Relaxed structures: TaNbPd4

Biaxial strain was applied to TaNbPd4 in the (001) plane. Positive strain is tensile. Indices refer to the conventional cell of the ordered crystal (Cmmm). On the tetragonal axes of the simpler crystal in which Nb and Ta aren't told apart, (001) is of the type {110}. The atoms and the rest of the lattice relaxed, so that the only stress is the imposed one.

TaNbPd4 (Cmmm), relaxed in PBEsol:
{"group": "Cmmm", "cell": {"a": 4.722, "b": 8.368, "c": 4.722}, "sites": [["Nb", "2a", 0, 0, 0], ["Pd", "4i", 0, 0.3368, 0], ["Pd", "4j", 0, 0.1636, 0.5], ["Ta", "2c", 0, 0.5, 0.5]]}

TaNbPd4 (Cmmm), relaxed in HSEsol:
{"group": "Cmmm", "cell": {"a": 4.708, "b": 8.318, "c": 4.708}, "sites": [["Nb", "2a", 0, 0, 0], ["Pd", "4i", 0, 0.3371, 0], ["Pd", "4j", 0, 0.1632, 0.5], ["Ta", "2c", 0, 0.5, 0.5]]}

TaNbPd4 (Cmmm), -2% biaxial strain in the (001) plane, relaxed in r2SCAN:
{"group": "Cmmm", "cell": {"a": 4.657, "b": 8.249, "c": 4.818}, "sites": [["Nb", "2a", 0, 0, 0], ["Pd", "4i", 0, 0.3362, 0], ["Pd", "4j", 0, 0.1642, 0.5], ["Ta", "2c", 0, 0.5, 0.5]]}

TaNbPd4 (Cmmm), -2% biaxial strain in the (001) plane, relaxed in PBEsol:
{"group": "Cmmm", "cell": {"a": 4.628, "b": 8.201, "c": 4.786}, "sites": [["Nb", "2a", 0, 0, 0], ["Pd", "4i", 0, 0.3359, 0], ["Pd", "4j", 0, 0.1644, 0.5], ["Ta", "2c", 0, 0.5, 0.5]]}

TaNbPd4 (Cmmm), -2% biaxial strain in the (001) plane, relaxed in HSE06:
{"group": "Cmmm", "cell": {"a": 4.649, "b": 8.222, "c": 4.808}, "sites": [["Nb", "2a", 0, 0, 0], ["Pd", "4i", 0, 0.3363, 0], ["Pd", "4j", 0, 0.1639, 0.5], ["Ta", "2c", 0, 0.5, 0.5]]}

TaNbPd4 (Cmmm), -2% biaxial strain in the (001) plane, relaxed in HSEsol:
{"group": "Cmmm", "cell": {"a": 4.613, "b": 8.151, "c": 4.772}, "sites": [["Nb", "2a", 0, 0, 0], ["Pd", "4i", 0, 0.336, 0], ["Pd", "4j", 0, 0.1643, 0.5], ["Ta", "2c", 0, 0.5, 0.5]]}

TaNbPd4 (Cmmm), -1% biaxial strain in the (001) plane, relaxed in r2SCAN:
{"group": "Cmmm", "cell": {"a": 4.705, "b": 8.333, "c": 4.786}, "sites": [["Nb", "2a", 0, 0, 0], ["Pd", "4i", 0, 0.3367, 0], ["Pd", "4j", 0, 0.1637, 0.5], ["Ta", "2c", 0, 0.5, 0.5]]}

TaNbPd4 (Cmmm), -1% biaxial strain in the (001) plane, relaxed in PBEsol:
{"group": "Cmmm", "cell": {"a": 4.675, "b": 8.284, "c": 4.754}, "sites": [["Nb", "2a", 0, 0, 0], ["Pd", "4i", 0, 0.3363, 0], ["Pd", "4j", 0, 0.164, 0.5], ["Ta", "2c", 0, 0.5, 0.5]]}

TaNbPd4 (Cmmm), -1% biaxial strain in the (001) plane, relaxed in HSE06:
{"group": "Cmmm", "cell": {"a": 4.696, "b": 8.306, "c": 4.775}, "sites": [["Nb", "2a", 0, 0, 0], ["Pd", "4i", 0, 0.3369, 0], ["Pd", "4j", 0, 0.1634, 0.5], ["Ta", "2c", 0, 0.5, 0.5]]}

TaNbPd4 (Cmmm), -1% biaxial strain in the (001) plane, relaxed in HSEsol:
{"group": "Cmmm", "cell": {"a": 4.661, "b": 8.235, "c": 4.739}, "sites": [["Nb", "2a", 0, 0, 0], ["Pd", "4i", 0, 0.3365, 0], ["Pd", "4j", 0, 0.1638, 0.5], ["Ta", "2c", 0, 0.5, 0.5]]}

TaNbPd4 (Cmmm), +1% biaxial strain in the (001) plane, relaxed in r2SCAN:
{"group": "Cmmm", "cell": {"a": 4.8, "b": 8.501, "c": 4.719}, "sites": [["Nb", "2a", 0, 0, 0], ["Pd", "4i", 0, 0.3379, 0], ["Pd", "4j", 0, 0.1627, 0.5], ["Ta", "2c", 0, 0.5, 0.5]]}

TaNbPd4 (Cmmm), +1% biaxial strain in the (001) plane, relaxed in PBEsol:
{"group": "Cmmm", "cell": {"a": 4.769, "b": 8.452, "c": 4.69}, "sites": [["Nb", "2a", 0, 0, 0], ["Pd", "4i", 0, 0.3373, 0], ["Pd", "4j", 0, 0.1631, 0.5], ["Ta", "2c", 0, 0.5, 0.5]]}

TaNbPd4 (Cmmm), +1% biaxial strain in the (001) plane, relaxed in HSE06:
{"group": "Cmmm", "cell": {"a": 4.791, "b": 8.473, "c": 4.713}, "sites": [["Nb", "2a", 0, 0, 0], ["Pd", "4i", 0, 0.3382, 0], ["Pd", "4j", 0, 0.1622, 0.5], ["Ta", "2c", 0, 0.5, 0.5]]}

TaNbPd4 (Cmmm), +1% biaxial strain in the (001) plane, relaxed in HSEsol:
{"group": "Cmmm", "cell": {"a": 4.755, "b": 8.401, "c": 4.677}, "sites": [["Nb", "2a", 0, 0, 0], ["Pd", "4i", 0, 0.3378, 0], ["Pd", "4j", 0, 0.1626, 0.5], ["Ta", "2c", 0, 0.5, 0.5]]}

TaNbPd4 (Cmmm), +2% biaxial strain in the (001) plane, relaxed in r2SCAN:
{"group": "Cmmm", "cell": {"a": 4.847, "b": 8.586, "c": 4.687}, "sites": [["Nb", "2a", 0, 0, 0], ["Pd", "4i", 0, 0.3386, 0], ["Pd", "4j", 0, 0.162, 0.5], ["Ta", "2c", 0, 0.5, 0.5]]}

TaNbPd4 (Cmmm), +2% biaxial strain in the (001) plane, relaxed in PBEsol:
{"group": "Cmmm", "cell": {"a": 4.817, "b": 8.535, "c": 4.659}, "sites": [["Nb", "2a", 0, 0, 0], ["Pd", "4i", 0, 0.3379, 0], ["Pd", "4j", 0, 0.1625, 0.5], ["Ta", "2c", 0, 0.5, 0.5]]}

TaNbPd4 (Cmmm), +2% biaxial strain in the (001) plane, relaxed in HSE06:
{"group": "Cmmm", "cell": {"a": 4.839, "b": 8.557, "c": 4.681}, "sites": [["Nb", "2a", 0, 0, 0], ["Pd", "4i", 0, 0.339, 0], ["Pd", "4j", 0, 0.1615, 0.5], ["Ta", "2c", 0, 0.5, 0.5]]}

TaNbPd4 (Cmmm), +2% biaxial strain in the (001) plane, relaxed in HSEsol:
{"group": "Cmmm", "cell": {"a": 4.802, "b": 8.484, "c": 4.646}, "sites": [["Nb", "2a", 0, 0, 0], ["Pd", "4i", 0, 0.3385, 0], ["Pd", "4j", 0, 0.1619, 0.5], ["Ta", "2c", 0, 0.5, 0.5]]}

TaNbPd4 (Cmmm), +2% biaxial strain in the (001) plane, other dimensions held, relaxed in r2SCAN:
{"group": "Cmmm", "cell": {"a": 4.847, "b": 8.586, "c": 4.752}, "sites": [["Nb", "2a", 0, 0, 0], ["Pd", "4i", 0, 0.3387, 0], ["Pd", "4j", 0, 0.1619, 0.5], ["Ta", "2c", 0, 0.5, 0.5]]}

TaNbPd4 (Cmmm), +2% biaxial strain in the (001) plane, other dimensions held, relaxed in PBEsol:
{"group": "Cmmm", "cell": {"a": 4.817, "b": 8.535, "c": 4.722}, "sites": [["Nb", "2a", 0, 0, 0], ["Pd", "4i", 0, 0.3381, 0], ["Pd", "4j", 0, 0.1624, 0.5], ["Ta", "2c", 0, 0.5, 0.5]]}

TaNbPd4 (Cmmm), +2% biaxial strain in the (001) plane, other dimensions held, relaxed in HSE06:
{"group": "Cmmm", "cell": {"a": 4.839, "b": 8.557, "c": 4.744}, "sites": [["Nb", "2a", 0, 0, 0], ["Pd", "4i", 0, 0.339, 0], ["Pd", "4j", 0, 0.1615, 0.5], ["Ta", "2c", 0, 0.5, 0.5]]}

TaNbPd4 (Cmmm), +2% biaxial strain in the (001) plane, other dimensions held, relaxed in HSEsol:
{"group": "Cmmm", "cell": {"a": 4.802, "b": 8.484, "c": 4.708}, "sites": [["Nb", "2a", 0, 0, 0], ["Pd", "4i", 0, 0.3385, 0], ["Pd", "4j", 0, 0.1619, 0.5], ["Ta", "2c", 0, 0.5, 0.5]]}
